Relaxed surfaces of LaThAgPd5S8 (Pmm2)

Miller indices refer to the conventional cell with roughly a = 6.7 Å, b = 6.7 Å, c = 6.7 Å. A slab's termination, or an adsorbate's site, needn't be the most stable one. Unless it was free, the lattice is the bulk crystal's, which may come from another functional.

A (100) slab with O added as an adsorbate (4 Ag, 4 La, 1 O, 20 Pd, 32 S and 4 Th atoms), relaxed in RPBE with the first 51 atoms held:
65
Lattice="6.7502 0 0 0 13.8724 0 0 0 29.6186" pbc="T T F"
La 6.744 0.06 7.172
Ag 6.722 10.235 7.353
Pd 6.724 3.512 7.825
S 1.754 12.066 8.188
Pd 3.37 0.026 8.315
S 1.731 1.864 8.295
S 4.992 12.077 8.258
S 5.023 1.842 8.367
S 1.659 5.195 8.449
S 1.696 8.62 8.434
S 5.005 8.618 8.438
S 5.044 5.198 8.451
Pd 3.348 6.911 8.547
Pd 0.017 12.194 9.935
Th 3.369 10.27 10.016
Pd 0.022 1.628 10.071
Th 3.373 3.635 10.073
Pd 6.732 8.531 10.106
Pd 6.731 5.343 10.163
S 1.743 12.19 11.591
Pd 3.444 13.868 11.608
S 1.771 1.687 11.675
Pd 3.375 6.943 11.736
S 1.69 8.618 11.739
S 5.1 12.085 11.695
S 5.079 1.787 11.772
S 1.693 5.272 11.788
S 5.045 8.677 11.824
S 5.045 5.213 11.88
La 0.024 0.006 13.452
Ag 1.578 10.42 13.526
Pd 5.104 10.412 13.529
Ag 1.578 3.484 13.592
Pd 5.104 3.476 13.59
La 0.024 6.942 13.667
S 5.045 12.149 15.239
S 5.045 1.741 15.295
S 5.079 8.723 15.346
S 1.693 12.208 15.331
Pd 3.375 0.007 15.382
S 1.69 1.682 15.38
S 5.1 5.149 15.423
S 1.771 8.623 15.443
S 1.743 5.254 15.527
Pd 3.444 6.932 15.511
Pd 6.732 1.595 17.012
Pd 0.022 8.564 17.047
Th 3.373 10.571 17.045
Pd 6.731 12.279 16.956
Th 3.369 3.334 17.102
Pd 0.017 5.258 17.184
Pd 3.349 0.05 18.585
Pd 3.346 7.007 18.572
S 1.679 1.731 18.68
S 5.059 1.746 18.73
S 4.913 5.233 18.66
S 5.057 8.747 18.733
S 1.665 12.177 18.659
S 5.043 12.166 18.666
S 1.794 5.196 18.77
S 1.67 8.773 18.785
Pd 6.723 10.484 19.246
La 6.683 6.528 20.52
Ag 5.829 3.211 20.574
O 6.425 4.972 21.714

A (100) slab with O added as an adsorbate (4 Ag, 4 La, 1 O, 20 Pd, 32 S and 4 Th atoms), relaxed in RPBE with the first 51 atoms held:
65
Lattice="6.7502 0 0 0 13.8724 0 0 0 29.6186" pbc="T T F"
La 6.744 0.06 7.172
Ag 6.722 10.235 7.353
Pd 6.724 3.512 7.825
S 1.754 12.066 8.188
Pd 3.37 0.026 8.315
S 1.731 1.864 8.295
S 4.992 12.077 8.258
S 5.023 1.842 8.367
S 1.659 5.195 8.449
S 1.696 8.62 8.434
S 5.005 8.618 8.438
S 5.044 5.198 8.451
Pd 3.348 6.911 8.547
Pd 0.017 12.194 9.935
Th 3.369 10.27 10.016
Pd 0.022 1.628 10.071
Th 3.373 3.635 10.073
Pd 6.732 8.531 10.106
Pd 6.731 5.343 10.163
S 1.743 12.19 11.591
Pd 3.444 13.868 11.608
S 1.771 1.687 11.675
Pd 3.375 6.943 11.736
S 1.69 8.618 11.739
S 5.1 12.085 11.695
S 5.079 1.787 11.772
S 1.693 5.272 11.788
S 5.045 8.677 11.824
S 5.045 5.213 11.88
La 0.024 0.006 13.452
Ag 1.578 10.42 13.526
Pd 5.104 10.412 13.529
Ag 1.578 3.484 13.592
Pd 5.104 3.476 13.59
La 0.024 6.942 13.667
S 5.045 12.149 15.239
S 5.045 1.741 15.295
S 5.079 8.723 15.346
S 1.693 12.208 15.331
Pd 3.375 0.007 15.382
S 1.69 1.682 15.38
S 5.1 5.149 15.423
S 1.771 8.623 15.443
S 1.743 5.254 15.527
Pd 3.444 6.932 15.511
Pd 6.732 1.595 17.012
Pd 0.022 8.564 17.047
Th 3.373 10.571 17.045
Pd 6.731 12.279 16.956
Th 3.369 3.334 17.102
Pd 0.017 5.258 17.184
Pd 3.367 13.755 18.549
Pd 3.419 6.927 18.635
S 1.807 8.693 18.588
S 5.046 12.116 18.638
S 1.716 1.638 18.676
S 4.985 1.625 18.658
S 4.999 8.71 18.656
S 1.635 12.084 18.705
S 5.024 5.119 18.83
S 1.741 5.193 18.877
Ag 6.738 3.278 19.703
Pd 1.353 10.295 20.198
La 0.06 7.295 20.386
O 0.748 8.813 21.533

A (100) slab (4 Ag, 4 La, 20 Pd, 32 S and 4 Th atoms), relaxed in RPBE with the first 51 atoms held:
64
Lattice="6.7502 0 0 0 13.8724 0 0 0 29.6186" pbc="T T F"
La 6.744 0.06 7.172
Ag 6.722 10.235 7.353
Pd 6.724 3.512 7.825
S 1.754 12.066 8.188
Pd 3.37 0.026 8.315
S 1.731 1.864 8.295
S 4.992 12.077 8.258
S 5.023 1.842 8.367
S 1.659 5.195 8.449
S 1.696 8.62 8.434
S 5.005 8.618 8.438
S 5.044 5.198 8.451
Pd 3.348 6.911 8.547
Pd 0.017 12.194 9.935
Th 3.369 10.27 10.016
Pd 0.022 1.628 10.071
Th 3.373 3.635 10.073
Pd 6.732 8.531 10.106
Pd 6.731 5.343 10.163
S 1.743 12.19 11.591
Pd 3.444 13.868 11.608
S 1.771 1.687 11.675
Pd 3.375 6.943 11.736
S 1.69 8.618 11.739
S 5.1 12.085 11.695
S 5.079 1.787 11.772
S 1.693 5.272 11.788
S 5.045 8.677 11.824
S 5.045 5.213 11.88
La 0.024 0.006 13.452
Ag 1.578 10.42 13.526
Pd 5.104 10.412 13.529
Ag 1.578 3.484 13.592
Pd 5.104 3.476 13.59
La 0.024 6.942 13.667
S 5.045 12.149 15.239
S 5.045 1.741 15.295
S 5.079 8.723 15.346
S 1.693 12.208 15.331
Pd 3.375 0.007 15.382
S 1.69 1.682 15.38
S 5.1 5.149 15.423
S 1.771 8.623 15.443
S 1.743 5.254 15.527
Pd 3.444 6.932 15.511
Pd 6.732 1.595 17.012
Pd 0.022 8.564 17.047
Th 3.373 10.571 17.045
Pd 6.731 12.279 16.956
Th 3.369 3.334 17.102
Pd 0.017 5.258 17.184
Pd 3.347 13.847 18.573
S 1.696 1.682 18.68
S 5.006 1.681 18.681
S 5.024 8.778 18.748
S 1.66 12.134 18.667
S 5.043 12.137 18.668
Pd 3.365 6.964 18.8
S 1.728 8.807 18.826
S 1.75 5.127 18.928
S 4.993 5.143 18.855
Pd 6.719 10.45 19.296
Ag 6.723 3.301 19.766
La 6.745 6.998 19.945

A (100) slab with CO added as an adsorbate (4 Ag, 1 C, 4 La, 1 O, 20 Pd, 32 S and 4 Th atoms), relaxed in RPBE with the first 51 atoms held:
66
Lattice="6.7502 0 0 0 13.8724 0 0 0 29.6186" pbc="T T F"
La 6.744 0.06 7.172
Ag 6.722 10.235 7.353
Pd 6.724 3.512 7.825
S 1.754 12.066 8.188
Pd 3.37 0.026 8.315
S 1.731 1.864 8.295
S 4.992 12.077 8.258
S 5.023 1.842 8.367
S 1.659 5.195 8.449
S 1.696 8.62 8.434
S 5.005 8.618 8.438
S 5.044 5.198 8.451
Pd 3.348 6.911 8.547
Pd 0.017 12.194 9.935
Th 3.369 10.27 10.016
Pd 0.022 1.628 10.071
Th 3.373 3.635 10.073
Pd 6.732 8.531 10.106
Pd 6.731 5.343 10.163
S 1.743 12.19 11.591
Pd 3.444 13.868 11.608
S 1.771 1.687 11.675
Pd 3.375 6.943 11.736
S 1.69 8.618 11.739
S 5.1 12.085 11.695
S 5.079 1.787 11.772
S 1.693 5.272 11.788
S 5.045 8.677 11.824
S 5.045 5.213 11.88
La 0.024 0.006 13.452
Ag 1.578 10.42 13.526
Pd 5.104 10.412 13.529
Ag 1.578 3.484 13.592
Pd 5.104 3.476 13.59
La 0.024 6.942 13.667
S 5.045 12.149 15.239
S 5.045 1.741 15.295
S 5.079 8.723 15.346
S 1.693 12.208 15.331
Pd 3.375 0.007 15.382
S 1.69 1.682 15.38
S 5.1 5.149 15.423
S 1.771 8.623 15.443
S 1.743 5.254 15.527
Pd 3.444 6.932 15.511
Pd 6.732 1.595 17.012
Pd 0.022 8.564 17.047
Th 3.373 10.571 17.045
Pd 6.731 12.279 16.956
Th 3.369 3.334 17.102
Pd 0.017 5.258 17.184
Pd 3.348 13.793 18.537
S 4.972 8.677 18.626
S 1.677 12.121 18.632
S 1.716 1.651 18.663
S 4.991 1.661 18.672
Pd 3.335 6.918 18.701
S 1.759 8.727 18.744
S 5.041 12.103 18.673
S 1.714 5.137 18.935
S 4.999 5.165 18.864
Ag 6.721 3.238 19.774
La 6.73 7.111 20.049
Pd 5.471 10.269 20.403
C 6.063 9.459 21.988
O 6.551 8.498 22.498

A (100) slab with CO added as an adsorbate (4 Ag, 1 C, 4 La, 1 O, 20 Pd, 32 S and 4 Th atoms), relaxed in RPBE with the first 51 atoms held:
66
Lattice="6.7502 0 0 0 13.8724 0 0 0 29.6186" pbc="T T F"
La 6.744 0.06 7.172
Ag 6.722 10.235 7.353
Pd 6.724 3.512 7.825
S 1.754 12.066 8.188
Pd 3.37 0.026 8.315
S 1.731 1.864 8.295
S 4.992 12.077 8.258
S 5.023 1.842 8.367
S 1.659 5.195 8.449
S 1.696 8.62 8.434
S 5.005 8.618 8.438
S 5.044 5.198 8.451
Pd 3.348 6.911 8.547
Pd 0.017 12.194 9.935
Th 3.369 10.27 10.016
Pd 0.022 1.628 10.071
Th 3.373 3.635 10.073
Pd 6.732 8.531 10.106
Pd 6.731 5.343 10.163
S 1.743 12.19 11.591
Pd 3.444 13.868 11.608
S 1.771 1.687 11.675
Pd 3.375 6.943 11.736
S 1.69 8.618 11.739
S 5.1 12.085 11.695
S 5.079 1.787 11.772
S 1.693 5.272 11.788
S 5.045 8.677 11.824
S 5.045 5.213 11.88
La 0.024 0.006 13.452
Ag 1.578 10.42 13.526
Pd 5.104 10.412 13.529
Ag 1.578 3.484 13.592
Pd 5.104 3.476 13.59
La 0.024 6.942 13.667
S 5.045 12.149 15.239
S 5.045 1.741 15.295
S 5.079 8.723 15.346
S 1.693 12.208 15.331
Pd 3.375 0.007 15.382
S 1.69 1.682 15.38
S 5.1 5.149 15.423
S 1.771 8.623 15.443
S 1.743 5.254 15.527
Pd 3.444 6.932 15.511
Pd 6.732 1.595 17.012
Pd 0.022 8.564 17.047
Th 3.373 10.571 17.045
Pd 6.731 12.279 16.956
Th 3.369 3.334 17.102
Pd 0.017 5.258 17.184
Pd 3.353 13.793 18.535
S 5.029 12.122 18.632
S 1.712 1.662 18.677
S 4.988 1.65 18.659
Pd 3.411 6.92 18.701
S 1.78 8.687 18.682
S 4.995 8.719 18.691
S 1.665 12.101 18.673
S 5.031 5.139 18.882
S 1.745 5.165 18.918
Ag 6.732 3.238 19.776
La 0 7.114 20.05
Pd 1.242 10.305 20.43
C 0.656 9.471 22.004
O 0.175 8.5 22.504

A (100) slab (4 Ag, 4 La, 20 Pd, 32 S and 4 Th atoms), relaxed in RPBE with the first 51 atoms held:
64
Lattice="6.7502 0 0 0 13.8724 0 0 0 29.6186" pbc="T T F"
La 6.744 0.06 7.172
Ag 6.722 10.235 7.353
Pd 6.724 3.512 7.825
S 1.754 12.066 8.188
Pd 3.37 0.026 8.315
S 1.731 1.864 8.295
S 4.992 12.077 8.258
S 5.023 1.842 8.367
S 1.659 5.195 8.449
S 1.696 8.62 8.434
S 5.005 8.618 8.438
S 5.044 5.198 8.451
Pd 3.348 6.911 8.547
Pd 0.017 12.194 9.935
Th 3.369 10.27 10.016
Pd 0.022 1.628 10.071
Th 3.373 3.635 10.073
Pd 6.732 8.531 10.106
Pd 6.731 5.343 10.163
S 1.743 12.19 11.591
Pd 3.444 13.868 11.608
S 1.771 1.687 11.675
Pd 3.375 6.943 11.736
S 1.69 8.618 11.739
S 5.1 12.085 11.695
S 5.079 1.787 11.772
S 1.693 5.272 11.788
S 5.045 8.677 11.824
S 5.045 5.213 11.88
La 0.024 0.006 13.452
Ag 1.578 10.42 13.526
Pd 5.104 10.412 13.529
Ag 1.578 3.484 13.592
Pd 5.104 3.476 13.59
La 0.024 6.942 13.667
S 5.045 12.149 15.239
S 5.045 1.741 15.295
S 5.079 8.723 15.346
S 1.693 12.208 15.331
Pd 3.375 0.007 15.382
S 1.69 1.682 15.38
S 5.1 5.149 15.423
S 1.771 8.623 15.443
S 1.743 5.254 15.527
Pd 3.444 6.932 15.511
Pd 6.732 1.595 17.012
Pd 0.022 8.564 17.047
Th 3.373 10.571 17.045
Pd 6.731 12.279 16.956
Th 3.369 3.334 17.102
Pd 0.017 5.258 17.184
Pd 3.326 13.839 18.511
S 4.939 8.604 18.615
S 1.676 12.133 18.634
S 5.035 12.206 18.619
S 1.69 1.679 18.674
S 4.989 1.678 18.669
Pd 3.298 6.876 18.74
S 1.736 8.734 18.789
S 1.707 5.068 18.949
S 4.975 5.143 18.854
Ag 6.694 3.235 19.826
La 6.743 7.021 19.961
Pd 5.469 10.326 19.963
